Relaxed structures from a DFT study of an O vacancy holding one H in amorphous Ga-Zn oxide (Ga:Zn = 1:1)

They can include metastable forms and reference structures, such as a clean host or a free molecule. Learned potentials proposed many of the starting structures, and made any amorphous part.

A periodic cell (Ga36HO89Zn36, charge +1), relaxed in r2SCAN:
162
Lattice="12.65 0 0 0 12.65 0 0 0 12.65" pbc="T T T"
O 5.351 3.504 0.1
O 7.88 7.221 0.079
O 7.233 10.065 0.211
O 10.233 9.227 0.337
Zn 10.728 0.147 0.375
O 5.676 0.537 0.472
Ga 6.529 8.396 0.584
Ga 3.988 12.408 0.644
O 11.179 6.584 0.698
Ga 9.274 3.145 0.799
Ga 3.888 4.301 0.908
O 4.245 10.587 0.88
Zn 7.114 11.92 0.946
O 10.698 1.962 1.04
Ga 6.175 2.21 1.123
O 2.581 2.989 1.109
Zn 9.539 7.527 1.062
Zn 11.78 9.829 1.233
O 1.052 10.609 1.236
O 1.106 5.85 1.338
O 7.901 2.269 1.753
O 9.681 4.589 1.868
O 11.333 11.757 1.947
Ga 11.994 5.576 2.008
Zn 2.8 9.98 2.041
O 3.979 5.683 2.09
O 3.373 0.287 2.321
O 0.602 1.15 2.306
O 6.169 8.339 2.404
Ga 0.468 11.959 2.402
Ga 2.367 1.803 2.498
Ga 11.703 2.228 2.509
Ga 2.324 6.423 2.545
O 5.275 2.467 2.745
O 12.357 3.912 2.811
O 2.337 8.241 2.777
O 6.489 11.907 2.879
Zn 5.492 6.6 2.97
O 9.111 7.252 2.98
Ga 8.622 5.387 3.12
O 11.637 9.209 3.1
Zn 5.439 10.126 3.095
O 6.763 5.132 3.184
Zn 5.106 0.554 3.307
Zn 10.393 11.061 3.466
O 8.816 10.085 3.619
Zn 8.511 1.906 3.672
O 11.823 6.454 3.682
Zn 0.761 9.172 3.839
Ga 10.645 7.872 3.908
Zn 7.712 8.528 3.939
Ga 6.055 3.607 4.011
O 3.685 10.279 3.974
O 0.993 11.196 3.998
O 9.083 0.129 4.116
O 10.654 2.2 4.074
O 2.276 2.454 4.187
O 2 5.63 4.197
Zn 1.059 3.896 4.273
Ga 7.725 11.438 4.327
Zn 3.344 8.45 4.608
O 9.267 4.862 4.732
O 6.481 9.935 4.737
Zn 10.959 4.104 4.756
O 4.647 6.977 4.782
O 7.317 2.731 4.988
O 4.378 0.692 5.117
O 4.621 3.81 5.188
Zn 0.468 6.46 5.244
O 11.144 11.591 5.226
Ga 10.586 0.777 5.343
Zn 3.541 5.421 5.361
O 7.546 7.334 5.44
O 1.53 8.265 5.365
Ga 3.59 2.32 5.476
Zn 3.419 11.528 5.458
Ga 0.34 11.788 5.64
O 12.555 4.43 5.724
O 10.599 8.392 5.685
O 12.491 1.009 5.944
O 7.314 12.056 6.107
Zn 8.415 5.77 6.177
Ga 5.942 6.95 6.162
Zn 5.678 0.322 6.521
Zn 6.24 10.054 6.572
Zn 10.748 10.166 6.578
O 1.956 12.251 6.551
O 9.632 1.234 6.858
Zn 7.166 3.241 6.92
O 6.572 5.317 7.007
O 4.686 11.232 7.028
O 2.618 2.49 7.086
O 0.128 10.438 7.101
Ga 1.21 1.24 7.176
O 3.152 5.589 7.221
O 12.526 6.845 7.181
Zn 0.925 8.573 7.161
Ga 10.756 7.39 7.257
O 9.813 5.88 7.431
O 5.186 8.104 7.374
Ga 8.56 12.463 7.407
O 5.976 1.868 7.582
Zn 12.579 4.858 7.587
O 9.473 10.937 7.727
Ga 2.982 4.047 8.241
Zn 3.495 7.247 8.172
O 6.984 9.896 8.297
Zn 10.053 2.232 8.496
O 10.344 8.646 8.521
Ga 1.057 11.282 8.533
O 2.1 8.459 8.648
O 8.458 3.459 8.676
O 0.526 0.469 8.769
Zn 5.933 5.38 8.835
Ga 4.414 11.095 8.845
O 11.351 3.774 8.855
O 1.292 4.234 8.869
Ga 8.707 9.562 8.861
O 7.895 0.275 9.077
Zn 9.784 4.974 9.089
Ga 6.291 1.144 9.24
O 4.514 4.125 9.23
Ga 5.968 8.519 9.157
O 2.691 11.583 9.272
O 4.897 6.915 9.635
O 5.051 12.586 9.745
O 7.665 8.063 9.839
O 10.48 0.975 9.873
O 4.764 9.687 9.969
O 0.393 10.283 9.992
Ga 0.052 3.753 10.144
Zn 11.241 9.483 10.105
Zn 3.25 0.512 10.255
Ga 1.326 8.58 10.322
Ga 12.184 0.747 10.379
O 7.069 5.242 10.447
O 9.452 10.37 10.447
O 6.322 2.432 10.549
Ga 7.801 3.532 10.459
Zn 9.122 12.454 10.493
O 9.843 6.155 10.643
O 3.197 2.337 10.724
Ga 4.684 3.353 10.915
O 12.268 7.989 10.862
Ga 8.097 6.687 10.966
O 0.311 2.25 11.119
O 12.629 5.12 11.339
Ga 4.118 6.766 11.291
O 2.371 7.391 11.294
Ga 11.425 6.498 11.523
H 2.331 9.904 11.582
O 9.044 3.256 11.686
Zn 4.034 9.656 11.776
O 12.167 12.23 11.79
O 3.531 5.075 11.866
Zn 1.199 11.236 11.913
Zn 1.585 5.813 12.114
O 2.568 0.085 12.158
Zn 1.921 2.06 12.154
Ga 8.956 10.265 12.245
O 4.971 7.988 12.358
O 8.907 12.141 12.501

A periodic cell (Ga36HO89Zn36, charge +1), relaxed in HSE06:
162
Lattice="12.65 0 0 0 12.65 0 0 0 12.65" pbc="T T T"
O 5.338 3.497 0.093
O 7.88 7.228 0.069
O 7.239 10.062 0.215
O 10.231 9.224 0.34
Zn 10.73 0.148 0.38
O 5.676 0.538 0.477
Ga 6.532 8.396 0.584
Ga 3.991 12.412 0.649
O 11.17 6.552 0.689
Ga 9.264 3.142 0.806
Ga 3.883 4.304 0.898
O 4.239 10.596 0.875
Zn 7.115 11.919 0.943
O 10.69 1.964 1.05
Ga 6.172 2.213 1.118
O 2.579 2.992 1.106
Zn 9.541 7.516 1.059
O 1.112 5.863 1.341
Zn 11.765 9.835 1.252
O 1.048 10.619 1.252
O 7.893 2.257 1.749
O 9.646 4.582 1.873
Ga 12.011 5.59 2.009
Zn 2.801 9.981 2.038
O 11.332 11.757 1.956
O 3.976 5.681 2.083
O 3.374 0.303 2.315
O 0.597 1.151 2.313
O 6.171 8.336 2.4
Ga 0.46 11.962 2.414
Ga 2.36 1.808 2.491
Ga 11.701 2.232 2.508
Ga 2.33 6.426 2.546
O 5.282 2.472 2.739
O 12.347 3.918 2.801
O 2.337 8.24 2.774
O 6.491 11.912 2.884
Zn 5.489 6.598 2.972
O 9.119 7.253 2.981
Ga 8.614 5.393 3.128
O 11.635 9.21 3.111
Zn 5.447 10.127 3.105
O 6.76 5.133 3.191
Zn 5.104 0.564 3.301
Zn 10.393 11.072 3.484
O 8.817 10.094 3.624
Zn 8.507 1.898 3.672
O 11.829 6.467 3.672
Zn 0.764 9.181 3.839
Ga 10.646 7.874 3.91
Zn 7.714 8.535 3.938
Ga 6.051 3.608 4.006
O 3.688 10.274 3.974
O 0.983 11.203 4.005
O 9.087 0.13 4.131
O 10.667 2.192 4.078
O 2.275 2.464 4.175
O 2.004 5.632 4.192
Zn 1.053 3.906 4.262
Ga 7.726 11.441 4.328
Zn 3.335 8.447 4.604
Zn 10.952 4.099 4.742
O 9.27 4.877 4.734
O 6.489 9.942 4.74
O 4.644 6.975 4.788
O 7.317 2.742 4.979
O 4.382 0.699 5.114
O 4.616 3.799 5.178
Zn 0.466 6.46 5.239
O 11.149 11.598 5.239
Ga 10.592 0.78 5.354
Zn 3.544 5.416 5.362
O 7.53 7.334 5.431
O 1.524 8.263 5.362
Ga 3.579 2.317 5.465
Zn 3.427 11.534 5.456
Ga 0.342 11.793 5.649
O 12.549 4.436 5.712
O 10.596 8.392 5.684
O 12.494 1.007 5.963
O 7.318 12.059 6.108
Zn 8.413 5.787 6.174
Ga 5.939 6.946 6.163
Zn 5.68 0.323 6.518
O 1.96 12.257 6.538
Zn 6.247 10.066 6.576
Zn 10.753 10.17 6.587
O 9.639 1.223 6.866
Zn 7.141 3.244 6.913
O 6.568 5.317 7.008
O 4.691 11.233 7.028
O 2.618 2.483 7.079
O 0.139 10.443 7.107
Ga 1.219 1.227 7.183
O 3.162 5.58 7.223
O 12.515 6.843 7.174
Zn 0.922 8.567 7.158
Ga 10.753 7.393 7.253
O 9.795 5.903 7.441
O 5.191 8.09 7.382
Ga 8.563 12.459 7.407
O 5.984 1.858 7.59
Zn 12.577 4.854 7.576
O 9.468 10.933 7.729
Ga 2.984 4.042 8.236
Zn 3.501 7.24 8.179
O 6.995 9.879 8.293
Zn 10.05 2.229 8.505
O 10.345 8.651 8.512
O 2.086 8.435 8.649
Ga 1.048 11.275 8.551
O 8.461 3.455 8.69
O 0.531 0.461 8.774
Zn 5.926 5.382 8.844
Ga 4.411 11.094 8.839
O 11.353 3.781 8.852
O 1.292 4.219 8.851
Ga 8.709 9.557 8.862
O 7.898 0.266 9.076
Zn 9.781 4.972 9.08
Ga 6.301 1.137 9.242
O 4.507 4.123 9.235
Ga 5.971 8.518 9.155
O 2.691 11.58 9.257
O 4.896 6.918 9.645
O 5.054 12.583 9.73
O 7.663 8.056 9.836
O 10.486 0.97 9.877
O 4.771 9.691 9.958
O 0.39 10.266 9.993
Ga 0.057 3.76 10.131
Zn 11.239 9.463 10.104
Zn 3.263 0.498 10.263
Ga 1.317 8.57 10.317
Ga 12.188 0.754 10.38
O 7.077 5.239 10.445
O 6.324 2.429 10.542
Ga 7.8 3.531 10.463
O 9.449 10.354 10.451
Zn 9.132 12.437 10.485
O 9.84 6.15 10.643
O 3.206 2.33 10.719
Ga 4.688 3.34 10.908
O 12.265 7.973 10.864
Ga 8.097 6.686 10.963
O 0.317 2.259 11.103
O 12.643 5.128 11.319
Ga 4.117 6.775 11.297
O 2.375 7.412 11.303
Ga 11.422 6.482 11.518
H 2.329 9.911 11.581
O 9.026 3.254 11.7
Zn 4.043 9.659 11.77
O 12.178 12.244 11.79
O 3.528 5.092 11.872
Zn 1.206 11.248 11.938
Zn 1.927 2.065 12.142
Zn 1.586 5.829 12.114
O 2.581 0.092 12.16
Ga 8.957 10.258 12.247
O 4.978 7.991 12.356
O 8.916 12.129 12.496

A periodic cell (Ga36HO89Zn36, net moment 1 μB), relaxed in r2SCAN:
162
Lattice="12.65 0 0 0 12.65 0 0 0 12.65" pbc="T T T"
O 5.353 3.495 0.141
O 7.848 7.214 0.081
Zn 0.803 7.559 0.129
O 7.235 10.069 0.223
Zn 10.783 0.091 0.374
O 10.229 9.266 0.39
O 5.731 0.561 0.495
Ga 6.496 8.406 0.567
O 11.126 6.592 0.656
Ga 4.036 12.444 0.655
Ga 9.316 3.136 0.801
Ga 3.855 4.37 0.801
O 4.332 10.627 0.913
O 10.71 1.921 1.04
Zn 9.515 7.582 1.045
Zn 7.122 11.918 0.957
O 2.569 3.053 1.105
Ga 6.192 2.241 1.157
Zn 11.959 9.659 1.171
O 1.218 10.714 1.294
O 0.967 6.117 1.388
O 7.927 2.337 1.784
O 9.772 4.583 1.888
O 11.399 11.676 1.908
Ga 11.888 5.54 1.998
O 3.947 5.718 2.029
Zn 2.887 10.052 2.104
O 3.409 0.323 2.331
O 0.617 1.158 2.331
O 6.168 8.334 2.398
Ga 0.496 11.971 2.433
Ga 2.388 1.833 2.467
Ga 11.72 2.234 2.503
Ga 2.312 6.438 2.548
O 12.437 3.899 2.725
O 5.323 2.44 2.799
O 2.403 8.267 2.77
Zn 5.478 6.586 2.931
O 6.521 11.908 2.899
O 9.098 7.25 2.965
Ga 8.63 5.386 3.094
O 11.652 9.162 3.106
Zn 5.472 10.137 3.09
O 6.768 5.128 3.166
Zn 5.13 0.546 3.333
Zn 10.454 10.972 3.404
O 8.843 10.081 3.649
Zn 8.521 1.946 3.694
O 11.722 6.362 3.726
Zn 0.797 9.159 3.802
Ga 10.633 7.85 3.921
Zn 7.71 8.527 3.926
Ga 6.075 3.609 4.034
O 3.725 10.286 4.014
O 1.006 11.171 4.017
O 9.088 0.161 4.109
O 10.67 2.23 4.072
O 2.299 2.466 4.169
Zn 1.051 3.881 4.246
O 1.995 5.617 4.177
Ga 7.764 11.448 4.335
Zn 3.368 8.445 4.609
O 9.225 4.821 4.71
O 6.504 9.934 4.739
Zn 10.944 4.138 4.785
O 4.657 6.956 4.764
O 7.325 2.738 5.032
O 4.384 0.684 5.138
O 4.634 3.804 5.203
Zn 0.456 6.431 5.228
O 11.131 11.575 5.189
Ga 10.578 0.768 5.315
Zn 3.539 5.403 5.336
O 1.536 8.225 5.331
O 7.559 7.334 5.431
Ga 3.591 2.315 5.471
Zn 3.418 11.535 5.481
Ga 0.324 11.766 5.631
O 12.563 4.407 5.714
O 10.57 8.384 5.697
O 12.49 0.991 5.902
Ga 5.952 6.95 6.143
O 7.335 12.046 6.117
Zn 8.401 5.752 6.156
Zn 5.696 0.315 6.529
Zn 10.718 10.169 6.539
Zn 6.243 10.062 6.572
O 1.938 12.227 6.554
O 9.664 1.192 6.874
Zn 7.148 3.251 6.959
O 6.572 5.332 7.011
O 4.689 11.235 7.043
O 2.598 2.463 7.071
Zn 0.894 8.565 7.103
O 0.106 10.413 7.064
Ga 1.19 1.221 7.158
O 3.089 5.55 7.177
O 12.507 6.833 7.167
Ga 10.737 7.375 7.263
O 9.831 5.833 7.376
O 5.176 8.089 7.355
Ga 8.571 12.442 7.433
O 5.987 1.849 7.595
Zn 12.58 4.834 7.583
O 9.473 10.899 7.743
Zn 3.502 7.184 8.103
Ga 2.967 4.018 8.234
O 6.974 9.879 8.296
Zn 10.074 2.213 8.5
Ga 1.025 11.266 8.514
O 2.098 8.381 8.568
O 10.305 8.569 8.58
O 0.439 0.428 8.71
O 8.451 3.434 8.682
O 11.354 3.75 8.838
Zn 5.887 5.428 8.835
O 1.281 4.221 8.858
Ga 8.685 9.529 8.88
Ga 4.375 11.125 8.857
Zn 9.777 4.939 9.043
O 7.881 0.254 9.093
O 4.553 4.077 9.113
Ga 5.91 8.529 9.159
Ga 6.282 1.154 9.266
O 2.65 11.645 9.25
O 4.8 6.943 9.642
O 5.037 12.596 9.765
O 10.465 0.977 9.914
O 7.598 8.056 9.851
O 0.351 10.153 9.881
O 4.722 9.708 9.959
Ga 0.061 3.771 10.174
Ga 1.282 8.53 10.183
Zn 11.21 9.401 10.165
Zn 3.251 0.563 10.272
Ga 12.187 0.728 10.362
O 7.015 5.232 10.438
Ga 7.791 3.541 10.465
O 9.442 10.34 10.463
Zn 9.112 12.442 10.508
O 6.311 2.455 10.559
O 9.758 6.149 10.57
O 3.219 2.404 10.677
Ga 4.688 3.47 10.892
Ga 8.028 6.676 10.967
O 12.282 7.871 10.95
O 0.362 2.204 11.054
Ga 3.981 6.808 11.31
O 12.53 4.997 11.441
Ga 11.335 6.3 11.477
O 2.332 7.692 11.462
H 2.42 10.206 11.53
O 9.04 3.334 11.705
O 3.73 5.053 11.718
O 12.207 12.178 11.749
Zn 3.992 9.678 11.795
Zn 1.285 11.331 12.018
Zn 1.951 2.176 12.121
O 2.63 0.202 12.19
O 4.944 8.013 12.338
Ga 8.961 10.273 12.27
O 8.926 12.149 12.509

A periodic cell (Ga36HO89Zn36, net moment 1 μB), relaxed in HSE06:
162
Lattice="12.65 0 0 0 12.65 0 0 0 12.65" pbc="T T T"
O 5.342 3.483 0.141
O 7.844 7.218 0.072
Zn 0.828 7.589 0.133
O 7.233 10.065 0.221
Zn 10.78 0.09 0.381
O 10.21 9.255 0.394
O 5.727 0.558 0.502
Ga 6.496 8.406 0.566
O 11.117 6.555 0.656
Ga 4.034 12.447 0.656
Ga 9.299 3.13 0.808
Ga 3.855 4.369 0.797
O 4.321 10.634 0.899
O 10.702 1.923 1.046
Zn 9.514 7.56 1.043
Zn 7.118 11.913 0.955
O 2.567 3.057 1.102
Ga 6.187 2.238 1.155
Zn 11.939 9.657 1.181
O 1.234 10.745 1.315
O 0.986 6.126 1.381
O 7.919 2.308 1.777
O 9.726 4.568 1.895
O 11.398 11.677 1.917
Ga 11.924 5.562 1.999
O 3.946 5.718 2.021
Zn 2.893 10.064 2.111
O 3.409 0.339 2.323
O 0.61 1.164 2.339
O 6.169 8.332 2.394
Ga 0.487 11.978 2.445
Ga 2.378 1.838 2.459
Ga 11.714 2.24 2.498
Ga 2.321 6.444 2.547
O 12.416 3.91 2.724
O 5.332 2.442 2.798
O 2.404 8.27 2.768
Zn 5.478 6.584 2.933
O 6.519 11.908 2.905
O 9.107 7.247 2.97
Ga 8.624 5.388 3.106
O 11.645 9.17 3.118
Zn 5.485 10.132 3.109
O 6.766 5.128 3.178
Zn 5.125 0.552 3.327
Zn 10.459 10.97 3.421
O 8.839 10.091 3.644
Zn 8.513 1.933 3.688
O 11.742 6.388 3.711
Zn 0.797 9.171 3.798
Ga 10.634 7.851 3.922
Zn 7.718 8.533 3.928
Ga 6.073 3.609 4.034
O 3.731 10.283 4.017
O 0.994 11.18 4.026
O 9.087 0.159 4.127
O 10.68 2.216 4.073
O 2.297 2.476 4.156
Zn 1.049 3.893 4.236
O 2.002 5.621 4.171
Ga 7.764 11.449 4.338
Zn 3.358 8.442 4.605
O 9.239 4.846 4.718
O 6.516 9.938 4.749
Zn 10.94 4.118 4.768
O 4.655 6.956 4.769
O 7.332 2.754 5.024
O 4.385 0.691 5.136
O 4.627 3.795 5.193
Zn 0.456 6.434 5.223
O 11.132 11.579 5.201
Ga 10.578 0.765 5.325
Zn 3.543 5.401 5.336
O 1.528 8.228 5.327
O 7.545 7.334 5.425
Ga 3.581 2.313 5.459
Zn 3.425 11.542 5.484
Ga 0.323 11.771 5.642
O 12.557 4.417 5.7
O 10.564 8.384 5.696
O 12.489 0.986 5.922
Ga 5.95 6.949 6.145
O 7.336 12.048 6.121
Zn 8.401 5.769 6.159
Zn 5.696 0.319 6.527
O 1.939 12.231 6.546
Zn 6.251 10.077 6.58
Zn 10.723 10.172 6.552
O 9.665 1.183 6.879
Zn 7.134 3.251 6.957
O 6.569 5.333 7.01
O 4.693 11.238 7.045
O 2.597 2.457 7.061
Zn 0.893 8.56 7.102
O 0.115 10.418 7.068
Ga 1.197 1.209 7.164
O 3.101 5.547 7.177
O 12.495 6.834 7.16
Ga 10.732 7.379 7.26
O 9.81 5.858 7.398
O 5.183 8.078 7.362
Ga 8.57 12.44 7.435
O 5.995 1.841 7.602
Zn 12.574 4.832 7.571
O 9.465 10.898 7.745
Zn 3.507 7.182 8.113
Ga 2.967 4.015 8.223
O 6.983 9.865 8.298
Zn 10.07 2.211 8.508
Ga 1.021 11.261 8.526
O 2.086 8.36 8.569
O 10.306 8.579 8.568
O 0.45 0.422 8.717
O 8.453 3.432 8.695
O 11.354 3.755 8.831
O 1.279 4.204 8.834
Zn 5.884 5.425 8.841
Ga 8.688 9.527 8.883
Ga 4.375 11.124 8.854
Zn 9.776 4.938 9.047
O 7.88 0.25 9.095
O 4.543 4.08 9.115
Ga 5.916 8.528 9.158
O 2.653 11.64 9.237
Ga 6.288 1.152 9.27
O 4.805 6.945 9.647
O 7.6 8.052 9.849
O 5.04 12.595 9.753
O 10.472 0.965 9.908
O 4.73 9.71 9.95
O 0.347 10.139 9.87
Ga 0.064 3.773 10.156
Ga 1.282 8.526 10.184
Zn 11.21 9.385 10.162
Zn 3.263 0.554 10.277
Ga 12.19 0.731 10.363
O 7.028 5.234 10.432
Ga 7.786 3.54 10.469
O 9.44 10.326 10.467
Zn 9.119 12.429 10.502
O 6.304 2.461 10.55
O 9.764 6.144 10.583
O 3.222 2.401 10.672
Ga 4.681 3.468 10.888
O 12.286 7.861 10.946
O 0.361 2.211 11.039
Ga 8.035 6.676 10.965
Ga 3.989 6.811 11.311
O 12.545 5.003 11.411
Ga 11.347 6.294 11.479
O 2.344 7.695 11.452
H 2.399 10.193 11.512
O 9.017 3.317 11.716
O 3.749 5.057 11.72
Zn 3.996 9.68 11.787
O 12.212 12.19 11.75
Zn 1.288 11.343 12.048
Zn 1.952 2.184 12.109
O 2.64 0.209 12.187
O 4.947 8.013 12.337
Ga 8.956 10.265 12.269
O 8.93 12.134 12.505

A periodic cell (Ga36HO89Zn36, charge -1), relaxed in r2SCAN:
162
Lattice="12.65 0 0 0 12.65 0 0 0 12.65" pbc="T T T"
O 5.311 3.495 0.018
H 0.265 9.507 0.029
O 7.796 7.2 0.055
O 7.147 10.098 0.191
Zn 10.807 0.088 0.441
O 5.334 0.484 0.538
O 9.985 9.27 0.512
Ga 6.466 8.412 0.568
O 11.09 6.595 0.663
Ga 9.223 3.095 0.812
Ga 3.878 4.313 0.851
Ga 6.006 2.107 1.048
Ga 3.575 12.186 0.959
O 2.54 3.054 1.071
Zn 9.43 7.513 1.068
Zn 2.93 9.448 1.105
Zn 11.758 9.678 1.096
Zn 6.441 11.64 1.118
O 10.607 1.888 1.152
O 1.068 6.069 1.3
O 1.825 11.11 1.377
O 4.611 10.687 1.502
O 7.741 2.301 1.632
O 9.65 4.538 1.891
O 11.597 11.63 1.895
Ga 11.985 5.62 1.955
O 3.97 5.672 2.06
O 0.605 1.224 2.346
O 6.184 8.291 2.402
O 3.296 0.443 2.547
Ga 2.326 1.97 2.534
Ga 11.711 2.293 2.514
Ga 2.344 6.477 2.511
Ga 0.685 12.023 2.467
O 12.488 3.947 2.584
O 2.502 8.312 2.65
O 5.149 2.577 2.671
Zn 5.488 6.576 2.917
O 9.108 7.236 3.012
O 11.758 9.171 3.032
O 6.741 12.427 2.991
O 6.77 5.145 3.217
Ga 8.633 5.355 3.151
Zn 5.122 10.036 3.245
Zn 5.052 0.64 3.355
Zn 8.088 1.548 3.418
Zn 10.589 11.013 3.419
O 11.739 6.396 3.661
Zn 0.984 9.31 3.662
O 8.962 10.094 3.671
Zn 7.709 8.579 3.836
Ga 6.011 3.61 3.947
Ga 10.686 7.916 3.861
O 9.261 0.189 4.031
O 1.974 5.667 4.142
O 1.024 11.244 4.102
O 10.954 2.293 4.194
O 2.247 2.603 4.238
Zn 0.931 3.967 4.218
Ga 7.855 11.49 4.25
O 3.707 10.144 4.526
O 6.531 10.075 4.561
O 4.628 6.888 4.747
Zn 3.307 8.342 4.73
O 9.164 4.821 4.807
O 7.207 2.589 4.877
Zn 10.854 4.097 4.956
O 4.361 0.741 5.197
O 4.647 3.813 5.223
Zn 0.403 6.484 5.184
O 1.427 8.218 5.239
O 11.173 11.608 5.24
Ga 10.631 0.824 5.288
Zn 3.481 5.362 5.32
O 7.505 7.455 5.433
Ga 3.558 2.359 5.503
O 12.531 4.499 5.741
O 10.645 8.391 5.658
Zn 3.461 11.567 5.689
Ga 0.356 11.785 5.734
O 7.45 12.074 6.049
O 12.537 0.975 6.089
Ga 5.919 6.922 6.104
Zn 8.428 5.939 6.169
Zn 5.837 0.415 6.415
Zn 6.333 10.139 6.433
Zn 10.751 10.166 6.548
O 1.978 12.208 6.734
O 9.673 1.288 6.811
Zn 7.145 3.283 6.775
O 6.608 5.317 6.97
Zn 0.928 8.611 7.041
O 2.628 2.487 7.143
O 4.891 11.348 7.079
O 3.136 5.527 7.197
O 12.563 6.866 7.188
O 0.14 10.437 7.169
Ga 1.252 1.219 7.295
Ga 10.806 7.408 7.25
O 5.144 8.056 7.311
O 9.848 5.901 7.391
Ga 8.664 12.491 7.384
O 6.082 1.896 7.578
Zn 0.023 4.912 7.611
O 9.536 10.957 7.745
Zn 3.495 7.196 8.121
O 7.048 9.795 8.149
Ga 3.003 4.02 8.279
Zn 10.111 2.271 8.454
O 2.099 8.423 8.529
O 10.366 8.665 8.485
Ga 1.184 11.25 8.586
O 8.515 3.477 8.683
O 11.4 3.825 8.838
Zn 5.969 5.346 8.81
Ga 8.732 9.556 8.841
O 0.665 0.432 8.895
O 1.335 4.294 8.941
Ga 4.561 11.113 8.852
Zn 9.795 4.993 9.049
Ga 5.993 8.461 9.035
O 7.981 0.258 9.051
Ga 6.388 1.13 9.214
O 4.562 4.086 9.218
O 2.823 11.469 9.343
O 4.893 6.87 9.579
O 10.58 0.98 9.768
O 7.662 8.006 9.762
O 5.174 12.579 9.787
O 4.846 9.633 9.888
O 0.488 10.208 10.043
Ga 1.225 8.439 10.149
Zn 11.248 9.507 10.11
Ga 0.058 3.771 10.17
Zn 3.392 0.37 10.441
Ga 12.242 0.755 10.411
O 7.054 5.203 10.444
O 6.41 2.389 10.55
Ga 7.867 3.527 10.463
O 9.448 10.298 10.456
Zn 9.232 12.492 10.479
O 9.784 6.125 10.627
O 12.177 7.845 10.62
O 3.23 2.277 10.658
Ga 4.739 3.244 10.861
Ga 8.046 6.677 10.955
O 0.319 2.282 11.152
Ga 4.118 6.751 11.241
O 2.358 7.43 11.181
O 12.604 5.112 11.392
Ga 11.362 6.46 11.5
Zn 3.806 9.601 11.515
O 9.124 3.282 11.686
O 12.178 12.223 11.776
O 3.448 5.126 11.857
Zn 1.97 2.031 12.131
Zn 1.57 5.866 12.1
Zn 1.095 11.099 12.093
O 2.518 0.086 12.17
O 4.94 7.956 12.329
Ga 8.883 10.374 12.274
O 9.064 12.2 12.386
